Relaxed structures from a DFT study of an O vacancy near the interface of SiO2 on GaN(1-100)

They can include metastable forms and reference structures, such as a clean host or a free molecule. Learned potentials proposed many of the starting structures, and made any amorphous part.

A periodic cell (Ga80H4N80O69Si35, charge -2), relaxed in r2SCAN:
268
Lattice="12.7344 0 0 0 10.3688 0 -0.7418 0.9081 25.2844" pbc="T T T"
N 10.892 4.72 0.39
Ga 4.623 2.707 0.602
Ga 10.904 2.748 0.597
N 4.584 4.76 0.578
Ga 10.924 7.95 0.645
Ga 1.393 8.053 0.61
N 10.834 9.905 0.626
N 1.461 10.056 0.579
Ga 1.389 2.815 0.722
N 7.717 4.622 0.684
N 1.389 4.759 0.665
Ga 7.723 8.026 0.673
Ga 4.541 8.048 0.785
N 4.602 9.998 0.84
N 7.686 10.006 0.88
Ga 7.744 2.724 1
Ga 12.509 0.247 1.501
Ga 9.338 5.378 1.548
Ga 12.48 5.436 1.476
N 12.495 2.194 1.58
Ga 2.987 5.445 1.576
Ga 6.15 5.395 1.644
N 9.328 7.327 1.601
N 12.542 7.392 1.57
Ga 9.34 0.217 1.729
Ga 2.966 0.279 1.717
N 2.985 2.224 1.655
N 9.417 2.16 1.733
N 2.921 7.403 1.653
N 6.15 7.353 1.657
N 6.114 2.193 1.826
Ga 6.146 0.256 1.859
N 12.5 4.785 3.34
Ga 12.505 2.823 3.427
N 2.973 4.8 3.417
N 9.345 4.773 3.407
Ga 12.525 8.005 3.423
N 12.521 9.968 3.364
Ga 2.977 2.847 3.48
Ga 9.372 2.821 3.537
N 6.148 4.792 3.482
Ga 2.938 8.006 3.495
Ga 6.151 7.979 3.512
Ga 9.341 7.968 3.459
N 9.343 9.925 3.518
N 2.955 9.963 3.504
Ga 6.132 2.845 3.601
N 6.145 9.928 3.614
Ga 1.352 5.418 4.335
Ga 10.942 5.416 4.347
Ga 1.344 0.243 4.376
Ga 10.958 0.217 4.383
N 1.361 2.199 4.365
N 7.766 2.179 4.441
N 10.959 2.173 4.416
Ga 4.542 5.43 4.399
Ga 7.763 5.412 4.389
N 1.35 7.37 4.401
N 4.536 7.374 4.415
N 7.756 7.356 4.408
N 10.947 7.365 4.374
Ga 4.532 0.232 4.463
Ga 7.764 0.221 4.461
N 4.53 2.185 4.451
Ga 1.362 2.826 6.212
Ga 10.937 2.822 6.244
N 1.362 4.78 6.186
N 4.554 4.782 6.235
N 7.756 4.775 6.228
N 10.932 4.777 6.196
Ga 1.365 8.006 6.247
Ga 10.948 7.998 6.229
N 1.361 9.962 6.213
N 10.944 9.952 6.221
Ga 4.547 2.83 6.271
Ga 7.759 2.822 6.27
Ga 4.541 8.004 6.265
Ga 7.751 7.998 6.254
N 7.754 9.95 6.278
N 4.541 9.954 6.276
N 2.946 2.181 7.144
Ga 2.946 5.421 7.138
Ga 12.515 5.416 7.144
N 6.157 2.183 7.165
N 9.35 2.182 7.185
N 12.518 2.18 7.155
Ga 6.158 5.416 7.151
Ga 9.351 5.411 7.152
N -0.207 7.367 7.195
N 2.948 7.373 7.199
N 6.144 7.366 7.166
N 9.358 7.362 7.154
Ga 2.941 10.596 7.164
Ga 6.145 10.596 7.166
Ga 9.358 10.595 7.161
Ga 12.522 10.594 7.158
Ga -0.228 2.825 8.98
Ga 2.955 2.826 8.964
Ga 6.161 2.83 8.993
Ga 9.337 2.824 9.022
N -0.225 4.78 8.993
N 2.95 4.782 8.976
N 6.165 4.782 8.997
N 9.348 4.774 9.001
Ga -0.185 8.004 9.049
Ga 6.137 8.004 9.006
Ga 9.364 8.005 8.986
N -0.212 9.954 8.994
N 2.951 9.957 8.997
N 6.141 9.954 8.992
N 9.347 9.96 8.996
Ga 2.95 8.011 9.057
N 1.366 2.163 9.864
N 4.56 2.172 9.869
N 10.929 2.189 9.947
Ga 1.365 5.447 9.908
Ga 4.552 5.433 9.877
Ga 7.763 5.397 9.935
Ga 10.926 5.403 9.948
N 7.76 7.349 9.871
Ga 1.373 10.568 9.936
Ga 4.545 10.582 9.91
Ga 7.733 10.614 9.878
Ga 10.94 10.599 9.909
N 7.736 2.201 9.961
N 4.546 7.381 9.99
N 10.947 7.356 9.955
N 1.393 7.389 10.083
Ga 1.372 2.863 11.632
Ga 4.547 2.841 11.659
N 1.354 4.824 11.726
N 4.558 4.798 11.689
Ga 7.769 8.026 11.65
N 10.943 9.946 11.734
N 4.529 9.954 11.74
N 7.717 9.972 11.686
Ga 7.708 2.829 11.813
Ga 10.935 2.842 11.775
N 7.783 4.772 11.81
N 10.902 4.79 11.813
Ga 10.954 7.997 11.77
N 1.381 9.927 11.77
Ga 4.565 8.016 11.852
Ga 1.412 8.001 12.009
N 2.946 2.224 12.53
N -0.168 2.139 12.623
N 6.249 7.331 12.636
Ga 9.321 10.579 12.595
N 6.082 2.136 12.733
N 9.332 2.143 12.654
Ga 2.977 5.419 12.657
Ga 6.142 5.374 12.655
N 9.319 7.419 12.668
Ga -0.207 10.536 12.695
Ga 6.129 10.54 12.671
Ga 2.955 10.608 12.722
Ga -0.218 5.364 12.752
Ga 9.34 5.436 12.807
N -0.25 7.317 12.926
N 3.117 7.368 13.156
H 9.361 2.422 13.637
Si 0.034 2.759 14.242
Si 2.888 2.864 14.164
O 5.986 4.413 14.202
O 2.877 4.451 14.166
O 6.099 9.542 14.213
O 9.174 9.778 14.206
H 2.885 10.293 14.204
Si 5.748 2.839 14.323
O -0.199 4.339 14.271
Si 6.381 7.969 14.274
Si 9.224 8.181 14.266
O -0.234 9.617 14.29
Si 12.148 8.073 14.517
O 9.466 5.027 14.599
O 1.503 2.303 14.798
O 4.266 2.361 14.84
Si 3.647 7.48 14.903
O 7.839 7.608 14.919
O 5.23 7.094 15.006
O 10.606 7.753 14.971
O 11.646 1.927 15.066
O 6.674 2.154 15.429
O 3.678 8.917 15.717
O 0.173 7.387 15.77
O 2.867 6.449 15.878
Si 9.366 4.718 16.165
O 7.909 4.142 16.54
Si 11.375 2.305 16.602
O 10.392 3.555 16.634
Si 7.268 2.706 16.812
O 8.246 1.484 17.146
O 9.619 5.894 17.249
O 0.047 2.72 17.27
Si 3.909 9.167 17.31
O 10.785 1.05 17.433
Si 0.111 7.6 17.381
Si 2.796 6.426 17.499
O 0.424 9.177 17.589
O 2.822 10.309 17.705
O 1.253 6.6 17.96
O 3.638 7.718 18.009
O 5.31 9.63 18.013
O 6.277 2.947 18.052
Si 9.361 1.098 18.202
O 3.429 5.1 18.172
O 11.491 7.316 18.199
Si 1.451 9.998 18.51
Si 10.129 6.557 18.621
Si 0.431 2.512 18.82
O 9.034 10.047 18.82
O 0.815 0.975 19.093
O 1.643 3.474 19.137
O 8.948 7.529 19.141
O 9.396 2.266 19.328
Si 3.109 4.024 19.346
O 4.146 2.797 19.389
Si 5.737 2.565 19.512
Si 5.648 9.856 19.609
O 1.832 9.015 19.71
O 6.061 1.03 19.849
O 11.942 2.958 19.754
O 10.446 5.615 19.925
Si 8.57 8.915 19.854
O 6.955 8.992 20.067
Si 10.586 2.415 20.423
O 4.329 9.567 20.525
O 6.386 3.449 20.711
O 3.146 4.682 20.81
O 10.889 0.926 20.935
O 3.289 7.251 20.948
Si 2.926 8.802 20.861
O 8.17 5.353 21.134
O 5.486 5.86 21.171
O 9.447 9.101 21.219
Si 9.772 5.104 21.32
O 10.086 3.518 21.482
Si 6.692 4.82 21.513
Si 3.894 5.901 21.521
O 12.09 9.038 21.771
Si 10.727 9.936 21.797
O 2.103 9.231 22.171
O 10.362 5.796 22.686
Si 0.607 9.344 22.8
O 6.667 4.687 23.129
O 3.516 5.751 23.094
O 0.356 10.931 23.107
O 10.522 10.469 23.296
O 8.183 11.112 23.799
O 5.371 0.935 23.904
O 2.648 1.203 23.853
O 8.267 6.586 23.896
Si 9.874 6.48 24.095
O 5.635 6.821 24.098
O 0.552 8.465 24.141
Si 6.898 5.846 24.243
Si 9.726 1.069 24.284
Si 1.07 1.382 24.276
O 10.41 7.956 24.338
O 10.074 2.631 24.351
O 0.675 2.925 24.364
Si 4.049 6.597 24.366
H 7.012 8.765 24.44
O 3.469 8.073 24.496
Si 6.851 1.254 24.556
Si 4.013 1.512 24.646
O 6.957 2.826 24.683
H 0.676 5.986 24.977

A periodic cell (Ga80H4N80O69Si35), relaxed in r2SCAN:
268
Lattice="12.7344 0 0 0 10.3688 0 -0.7418 0.9081 25.2844" pbc="T T T"
N 10.881 4.758 0.402
Ga 4.467 7.832 0.442
Ga 10.901 2.789 0.596
N 4.611 4.52 0.646
Ga 10.912 7.987 0.626
Ga 1.392 8.075 0.618
N 10.825 9.943 0.623
N 1.471 10.086 0.605
Ga 1.361 2.871 0.72
N 7.742 4.643 0.662
N 1.367 4.801 0.652
Ga 7.677 8.003 0.672
N 4.628 0.527 0.808
Ga 7.733 2.748 0.933
N 7.655 9.984 0.899
Ga 4.604 2.57 1.004
Ga 12.502 0.278 1.49
Ga 2.994 5.429 1.538
Ga 9.333 5.408 1.537
Ga 12.47 5.481 1.466
N 12.478 2.226 1.581
Ga 6.152 5.342 1.636
N 6.078 7.293 1.593
N 2.931 7.393 1.622
N 9.319 7.353 1.601
N 12.524 7.431 1.576
Ga 9.318 0.222 1.707
Ga 2.927 0.379 1.736
N 9.389 2.17 1.684
N 2.853 2.313 1.787
Ga 6.19 0.365 1.886
N 6.237 2.287 1.979
N 12.495 4.819 3.339
Ga 12.496 2.855 3.423
N 9.335 4.795 3.403
N 2.966 4.855 3.437
Ga 2.951 8.029 3.441
Ga 6.112 7.985 3.436
Ga 9.331 7.998 3.446
Ga 12.515 8.042 3.417
N 12.512 10.006 3.366
Ga 9.348 2.838 3.504
N 6.145 4.84 3.521
N 2.956 9.991 3.494
N 9.335 9.957 3.513
Ga 2.931 2.916 3.576
N 6.129 9.94 3.602
Ga 6.163 2.911 3.715
Ga 10.933 5.442 4.338
Ga 1.343 5.47 4.327
Ga 1.34 0.269 4.372
Ga 10.946 0.252 4.372
N 1.323 2.227 4.412
N 10.939 2.208 4.401
Ga 4.534 5.478 4.405
Ga 7.764 5.458 4.388
N 1.351 7.417 4.386
N 4.525 7.415 4.411
N 7.734 7.397 4.383
N 10.938 7.394 4.374
Ga 7.752 0.236 4.456
Ga 4.528 0.259 4.455
N 4.52 2.219 4.481
N 7.791 2.196 4.491
Ga 10.926 2.85 6.233
Ga 1.341 2.861 6.238
N 1.353 4.818 6.185
N 4.549 4.814 6.243
N 7.757 4.808 6.232
N 10.926 4.806 6.192
Ga 1.365 8.038 6.231
Ga 7.738 8.026 6.233
Ga 10.942 8.029 6.221
N 1.356 9.993 6.211
N 10.939 9.984 6.214
Ga 4.539 2.86 6.295
Ga 7.773 2.852 6.298
Ga 4.537 8.04 6.25
N 4.535 9.989 6.275
N 7.748 9.975 6.277
Ga 12.507 5.448 7.14
Ga 2.94 5.453 7.136
N 9.35 7.393 7.142
Ga 2.935 0.259 7.162
N 2.933 2.214 7.157
N 6.157 2.214 7.173
N 9.357 2.207 7.2
N 12.498 2.21 7.163
Ga 6.157 5.445 7.15
Ga 9.35 5.442 7.153
N -0.21 7.4 7.189
N 2.943 7.405 7.19
N 6.137 7.395 7.157
Ga 6.141 10.625 7.162
Ga 9.354 10.62 7.156
Ga 12.515 10.623 7.154
Ga 9.34 2.848 9.032
Ga -0.237 2.851 8.986
Ga 2.95 2.853 8.975
Ga 6.161 2.856 9
N -0.229 4.808 8.985
N 2.946 4.811 8.971
N 6.167 4.808 8.993
N 9.348 4.799 8.997
Ga -0.189 8.031 9.046
Ga 2.947 8.039 9.048
Ga 6.137 8.03 8.997
Ga 9.36 8.03 8.977
N -0.214 9.979 8.987
N 2.946 9.985 8.99
N 6.139 9.979 8.984
N 9.346 9.984 8.988
N 1.358 2.19 9.862
N 4.558 2.199 9.867
Ga 7.765 5.419 9.939
Ga 1.361 5.468 9.905
Ga 4.553 5.453 9.874
N 7.758 7.371 9.856
N 10.944 7.38 9.943
Ga 1.369 10.594 9.935
Ga 4.543 10.607 9.905
Ga 7.732 10.635 9.876
Ga 10.938 10.62 9.911
N 7.736 2.223 9.959
N 10.927 2.21 9.951
Ga 10.924 5.426 9.951
N 4.543 7.403 9.971
N 1.391 7.413 10.07
Ga 1.373 2.879 11.639
Ga 7.771 8.04 11.643
Ga 4.547 2.855 11.665
N 1.356 4.843 11.715
N 4.56 4.813 11.679
N 4.528 9.97 11.723
N 7.719 9.986 11.675
N 10.942 9.96 11.727
Ga 7.711 2.844 11.819
Ga 10.937 2.858 11.785
N 7.787 4.786 11.804
N 10.905 4.804 11.803
Ga 4.572 8.036 11.833
Ga 10.95 8.011 11.768
N 1.378 9.944 11.76
Ga 1.403 8.024 12.004
N 2.946 2.228 12.519
N -0.166 2.154 12.614
Ga 2.979 5.426 12.648
N 6.245 7.343 12.606
Ga 9.32 10.591 12.597
N 6.086 2.149 12.722
N 9.333 2.155 12.651
Ga 6.144 5.385 12.657
N 9.318 7.422 12.654
Ga -0.209 10.554 12.696
Ga 2.957 10.617 12.718
Ga 6.129 10.555 12.664
Ga -0.216 5.376 12.753
Ga 9.347 5.438 12.826
N -0.249 7.33 12.902
N 3.096 7.388 13.09
H 9.36 2.432 13.635
O 2.888 4.451 14.143
Si 0.036 2.765 14.245
Si 2.894 2.866 14.16
O 6.002 4.414 14.193
O 6.084 9.547 14.19
O 9.158 9.78 14.194
H 2.897 10.27 14.195
Si 5.757 2.842 14.33
O -0.186 4.348 14.258
Si 6.367 7.975 14.253
Si 9.214 8.184 14.259
O -0.232 9.621 14.273
Si 12.145 8.079 14.509
O 9.516 4.989 14.596
O 1.508 2.307 14.784
O 4.271 2.36 14.822
O 5.198 7.092 14.94
Si 3.62 7.499 14.867
O 7.823 7.601 14.889
O 10.602 7.754 14.946
O 11.659 1.915 15.053
O 6.668 2.138 15.429
O 0.173 7.375 15.738
O 3.662 8.899 15.732
O 2.817 6.438 15.771
Si 9.431 4.663 16.173
O 7.982 4.056 16.514
Si 11.406 2.223 16.616
O 10.504 3.543 16.651
Si 7.276 2.663 16.824
O 8.202 1.407 17.169
O 9.619 5.854 17.248
O 0.097 2.489 17.313
Si 3.918 9.052 17.345
O 10.739 0.962 17.369
Si 2.781 6.304 17.391
Si 0.128 7.516 17.361
O 0.495 9.063 17.637
O 2.858 10.183 17.827
O 3.395 4.917 17.944
O 1.244 6.457 17.88
O 3.649 7.559 17.957
O 5.332 9.488 18.028
O 6.295 2.956 18.063
Si 9.355 1.062 18.202
O 11.499 7.27 18.162
Si 10.138 6.532 18.612
Si 1.497 9.823 18.63
Si 0.494 2.321 18.869
O 9.029 10.047 18.892
O 1.764 3.225 19.114
O 8.966 7.515 19.125
O 0.826 0.781 19.232
O 9.463 2.289 19.261
Si 3.127 4.006 19.266
Si 5.831 2.546 19.55
O 4.273 2.929 19.58
Si 5.656 9.799 19.612
O 6.068 0.979 19.787
O 12.026 2.867 19.785
O 1.908 8.761 19.773
O 10.491 5.618 19.926
Si 8.567 8.874 19.878
O 6.955 8.938 20.101
Si 10.614 2.406 20.402
O 4.332 9.553 20.534
O 2.978 4.953 20.555
O 6.615 3.305 20.759
O 10.815 0.911 20.94
Si 2.98 8.756 20.98
O 8.21 5.367 21.111
O 5.495 5.631 21.132
Si 9.806 5.105 21.31
O 9.433 9.04 21.255
O 3.495 7.31 21.424
O 10.125 3.52 21.459
Si 6.786 4.722 21.518
Si 3.925 5.782 21.533
O 12.071 9.08 21.789
Si 10.68 9.932 21.808
O 2.084 9.341 22.186
O 10.351 5.791 22.707
Si 0.579 9.421 22.803
O 6.827 4.663 23.148
O 3.643 5.255 23.062
O 0.306 11.006 23.136
O 10.437 10.481 23.303
O 8.132 0.918 23.85
O 2.678 1.099 23.865
O 8.252 6.683 23.909
O 5.368 10.955 23.875
Si 9.861 6.517 24.084
O 5.532 6.704 24.091
Si 6.909 5.876 24.22
O 0.52 8.55 24.15
Si 9.701 1.129 24.282
Si 1.118 1.391 24.285
Si 3.991 6.187 24.339
O 10.432 7.976 24.344
O 10.088 2.685 24.35
O 0.819 2.954 24.399
H 7.01 8.737 24.441
O 3.102 7.48 24.496
Si 6.716 1.207 24.565
O 6.444 2.767 24.736
Si 3.933 10.838 24.67
H 0.669 6.049 24.972

A periodic cell (Ga80H4N80O69Si35), relaxed in r2SCAN:
268
Lattice="12.7344 0 0 0 10.3688 0 -0.7418 0.9081 25.2844" pbc="T T T"
N 10.898 4.718 0.415
Ga 4.624 2.703 0.6
Ga 10.908 2.746 0.602
N 4.584 4.753 0.589
Ga 10.93 7.95 0.645
Ga 1.397 8.05 0.604
N 10.841 9.904 0.638
N 1.458 10.053 0.596
Ga 1.391 2.813 0.728
N 7.722 4.618 0.698
N 1.391 4.757 0.677
Ga 7.727 8.023 0.675
Ga 4.544 8.042 0.78
N 4.602 9.992 0.853
N 7.689 10.001 0.891
Ga 7.745 2.72 1
Ga 12.511 0.247 1.5
Ga 9.338 5.377 1.544
Ga 12.483 5.438 1.476
N 12.497 2.194 1.594
Ga 2.992 5.444 1.573
Ga 6.153 5.392 1.637
N 9.335 7.325 1.614
N 12.546 7.39 1.582
Ga 9.342 0.216 1.726
Ga 2.967 0.277 1.716
N 2.986 2.221 1.665
N 9.419 2.159 1.741
N 6.153 7.35 1.667
N 2.922 7.4 1.662
N 6.115 2.19 1.833
Ga 6.148 0.254 1.858
N 12.503 4.789 3.35
Ga 12.507 2.826 3.428
N 2.974 4.803 3.425
N 9.348 4.777 3.415
Ga 12.53 8.009 3.423
N 12.523 9.972 3.375
Ga 2.981 2.848 3.479
Ga 9.374 2.824 3.534
N 6.15 4.794 3.487
Ga 2.941 8.009 3.493
Ga 6.154 7.982 3.511
Ga 9.345 7.971 3.46
N 9.347 9.928 3.525
N 2.957 9.967 3.512
Ga 6.134 2.846 3.598
N 6.148 9.931 3.621
Ga 1.355 5.424 4.332
Ga 10.945 5.421 4.347
Ga 1.347 0.249 4.375
Ga 10.959 0.223 4.382
N 1.363 2.205 4.373
N 7.77 2.185 4.446
N 10.961 2.179 4.423
Ga 4.545 5.434 4.396
Ga 7.765 5.417 4.385
N 1.353 7.375 4.408
N 4.538 7.378 4.421
N 7.76 7.361 4.414
N 10.953 7.37 4.384
Ga 4.535 0.236 4.46
Ga 7.767 0.226 4.457
N 4.533 2.19 4.457
Ga 1.365 2.833 6.212
Ga 10.94 2.829 6.244
N 1.364 4.788 6.187
N 4.557 4.789 6.236
N 7.76 4.782 6.228
N 10.936 4.785 6.199
Ga 1.369 8.014 6.245
Ga 10.953 8.007 6.231
N 1.363 9.97 6.215
N 10.948 9.96 6.224
Ga 4.55 2.836 6.27
Ga 7.763 2.828 6.269
Ga 4.544 8.012 6.262
Ga 7.755 8.006 6.253
N 4.543 9.961 6.277
N 7.758 9.957 6.278
N 2.948 2.191 7.145
Ga 2.949 5.428 7.134
Ga 6.163 5.423 7.147
Ga 12.518 5.424 7.143
N 6.16 2.191 7.163
N 9.354 2.189 7.184
N 12.521 2.189 7.156
Ga 9.354 5.418 7.151
N -0.201 7.376 7.2
N 2.95 7.38 7.199
N 6.146 7.373 7.165
N 9.363 7.37 7.153
Ga -0.209 10.603 7.158
Ga 2.944 10.605 7.162
Ga 6.148 10.603 7.162
Ga 9.361 10.602 7.158
Ga -0.224 2.833 8.981
Ga 2.958 2.833 8.965
Ga 6.164 2.837 8.99
Ga 9.342 2.831 9.021
N -0.221 4.789 8.988
N 2.952 4.791 8.969
N 6.169 4.79 8.989
N 9.352 4.781 8.994
Ga 6.142 8.012 9.003
Ga 9.37 8.013 8.984
N -0.207 9.961 8.991
N 2.953 9.966 8.991
N 6.144 9.962 8.985
N 9.353 9.968 8.99
Ga -0.181 8.013 9.054
Ga 2.954 8.021 9.055
N 1.368 2.174 9.86
N 4.563 2.182 9.862
N 10.933 2.197 9.941
Ga 4.556 5.437 9.872
Ga 7.768 5.403 9.933
Ga 10.929 5.41 9.947
Ga 1.369 5.452 9.907
N 7.764 7.356 9.858
N 10.952 7.363 9.949
Ga 1.377 10.578 9.936
Ga 4.548 10.59 9.906
Ga 7.737 10.621 9.874
Ga 10.945 10.606 9.91
N 7.74 2.208 9.951
N 4.548 7.387 9.978
N 1.399 7.396 10.078
Ga 1.377 2.867 11.636
Ga 7.774 8.031 11.643
Ga 4.55 2.844 11.66
N 1.36 4.83 11.718
N 4.56 4.801 11.677
N 4.53 9.956 11.727
N 7.722 9.976 11.674
N 10.947 9.95 11.726
Ga 7.713 2.832 11.812
Ga 10.941 2.846 11.777
N 7.787 4.774 11.795
N 10.907 4.793 11.801
Ga 4.574 8.022 11.842
Ga 10.957 8.002 11.771
N 1.384 9.93 11.761
Ga 1.41 8.01 12.014
N 2.95 2.224 12.52
N -0.163 2.144 12.611
N 9.337 2.146 12.644
Ga 6.146 5.377 12.649
N 6.25 7.332 12.609
N 9.321 7.419 12.65
Ga 9.325 10.581 12.595
N 6.088 2.139 12.716
Ga 2.983 5.412 12.655
Ga -0.204 10.543 12.694
Ga 6.133 10.544 12.664
Ga 2.96 10.611 12.72
Ga -0.215 5.366 12.751
Ga 9.343 5.437 12.807
N -0.243 7.32 12.909
N 3.101 7.369 13.108
H 9.364 2.421 13.628
Si 0.037 2.757 14.243
Si 2.896 2.86 14.163
O 2.886 4.447 14.157
O 5.991 4.409 14.182
O 6.095 9.537 14.19
O 9.164 9.773 14.193
H 2.884 10.276 14.196
Si 5.759 2.836 14.32
O -0.189 4.339 14.256
Si 6.374 7.964 14.256
Si 9.22 8.177 14.258
O -0.227 9.614 14.273
Si 12.152 8.073 14.515
O 9.476 5.031 14.584
O 1.508 2.296 14.782
O 4.276 2.351 14.821
O 5.21 7.079 14.949
Si 3.633 7.485 14.887
O 7.831 7.595 14.892
O 10.607 7.748 14.945
O 11.648 1.92 15.05
O 6.687 2.148 15.414
O 3.685 8.918 15.693
O 2.848 6.451 15.843
O 0.172 7.382 15.758
Si 9.372 4.714 16.158
O 7.911 4.136 16.507
Si 11.373 2.291 16.595
O 10.397 3.546 16.605
Si 7.274 2.703 16.809
O 8.243 1.478 17.145
O 9.622 5.885 17.243
O 0.047 2.701 17.258
Si 3.909 9.162 17.298
O 10.777 1.034 17.412
Si 0.11 7.589 17.377
Si 2.792 6.413 17.474
O 0.428 9.164 17.579
O 2.817 10.298 17.686
O 1.252 6.582 17.939
O 6.28 2.962 18.04
O 3.638 7.704 17.976
O 5.309 9.622 17.999
O 3.431 5.085 18.133
Si 9.362 1.09 18.2
O 11.489 7.307 18.187
Si 1.452 9.986 18.504
Si 10.128 6.551 18.619
Si 0.438 2.499 18.811
O 9.039 10.041 18.822
O 0.813 0.96 19.087
O 1.658 3.455 19.112
O 8.947 7.523 19.136
O 9.411 2.264 19.318
Si 3.114 4.027 19.328
O 4.163 2.813 19.401
Si 5.753 2.571 19.505
Si 5.652 9.861 19.594
O 11.953 2.95 19.749
O 1.842 8.999 19.701
O 6.077 1.032 19.823
O 10.452 5.615 19.928
Si 8.567 8.908 19.851
O 6.952 8.989 20.059
Si 10.596 2.412 20.418
O 4.328 9.592 20.512
O 6.416 3.441 20.71
O 3.126 4.714 20.78
O 10.887 0.926 20.948
Si 2.935 8.818 20.859
O 3.321 7.276 20.983
O 8.181 5.36 21.153
O 5.491 5.843 21.18
O 9.443 9.094 21.221
Si 9.781 5.099 21.32
O 10.095 3.514 21.481
Si 6.704 4.813 21.514
Si 3.898 5.901 21.515
O 12.087 9.033 21.778
Si 10.722 9.93 21.794
O 2.102 9.253 22.167
O 10.367 5.782 22.703
Si 0.607 9.344 22.795
O 6.68 4.688 23.138
O 3.529 5.731 23.096
O 0.344 10.927 23.123
O 10.52 10.451 23.306
O 8.188 11.107 23.816
O 5.37 0.925 23.919
O 2.642 1.199 23.872
O 8.275 6.595 23.933
Si 9.884 6.476 24.098
O 5.639 6.82 24.128
O 0.563 8.464 24.144
Si 6.904 5.845 24.245
Si 9.733 1.063 24.282
Si 1.063 1.379 24.281
O 10.082 2.626 24.366
O 0.667 2.921 24.38
Si 4.049 6.585 24.361
O 10.434 7.943 24.359
H 7.03 8.757 24.446
O 3.46 8.057 24.508
Si 6.852 1.249 24.559
Si 4.012 1.504 24.65
O 6.953 2.821 24.691
H 0.677 5.979 24.988
